Relaxed crystal structures

LaMg5Ir2 (Immm), relaxed in r2SCAN:
{"group": "Immm", "cell": {"a": 4.213, "b": 8.243, "c": 9.772}, "sites": [["La", "2a", 0, 0, 0], ["Mg", "2d", 0.5, 0, 0.5], ["Mg", "8l", 0, 0.1804, 0.3296], ["Ir", "4j", 0.5, 0, 0.2313]]}

La2Ir5B4 (Fmmm), relaxed in r2SCAN:
{"group": "Fmmm", "cell": {"a": 5.558, "b": 10.099, "c": 11.354}, "sites": [["La", "8i", 0, 0, 0.3585], ["Ir", "4a", 0, 0, 0], ["Ir", "8e", 0.25, 0.25, 0], ["Ir", "8f", 0.25, 0.25, 0.25], ["B", "16m", 0, 0.1615, 0.1299]]}

LaHf2Ir2 (I4/mmm), relaxed in r2SCAN:
{"group": "I4/mmm", "cell": {"a": 4.508, "c": 11.029}, "sites": [["La", "2a", 0, 0, 0], ["Hf", "4d", 0, 0.5, 0.25], ["Ir", "4e", 0, 0, 0.3803]]}

La2CuIrO6 (P21/c), relaxed in r2SCAN:
{"group": "P2_1/c", "cell": {"a": 5.583, "b": 5.837, "c": 9.518, "beta": 125.87}, "sites": [["La", "4e", 0.2357, 0.0643, 0.75], ["Cu", "2a", 0, 0, 0], ["Ir", "2d", 0.5, 0, 0.5], ["O", "4e", 0.1589, 0.1921, 0.4549], ["O", "4e", 0.2648, 0.7122, 0.451], ["O", "4e", 0.3385, 0.0204, 0.2471]]}

La4IrAl (F-43m), relaxed in r2SCAN:
{"group": "F-43m", "cell": {"a": 14.155}, "sites": [["La", "16e", 0.0988, 0.0988, 0.0988], ["La", "24f", 0.3117, 0, 0], ["La", "24g", 0.5545, 0.25, 0.25], ["Ir", "16e", 0.8901, 0.8901, 0.8901], ["Al", "16e", 0.3227, 0.3227, 0.3227]]}

Pr4IrAl (F-43m), relaxed in r2SCAN:
{"group": "F-43m", "cell": {"a": 14.053}, "sites": [["Pr", "16e", 0.0998, 0.0998, 0.0998], ["Pr", "24f", 0.311, 0, 0], ["Pr", "24g", 0.5556, 0.25, 0.25], ["Ir", "16e", 0.8911, 0.8911, 0.8911], ["Al", "16e", 0.3236, 0.3236, 0.3236]]}

La11Ir4In9 (Cmmm), relaxed in r2SCAN:
{"group": "Cmmm", "cell": {"a": 15.131, "b": 22.495, "c": 3.937}, "sites": [["La", "2a", 0, 0, 0], ["La", "4g", 0.3138, 0, 0], ["La", "4i", 0, 0.1628, 0], ["La", "4i", 0, 0.3761, 0], ["La", "8p", 0.2481, 0.1693, 0], ["Ir", "8q", 0.1579, 0.3964, 0.5], ["In", "2c", 0.5, 0, 0.5], ["In", "8q", 0.0997, 0.2658, 0.5], ["In", "8q", 0.1503, 0.0685, 0.5]]}
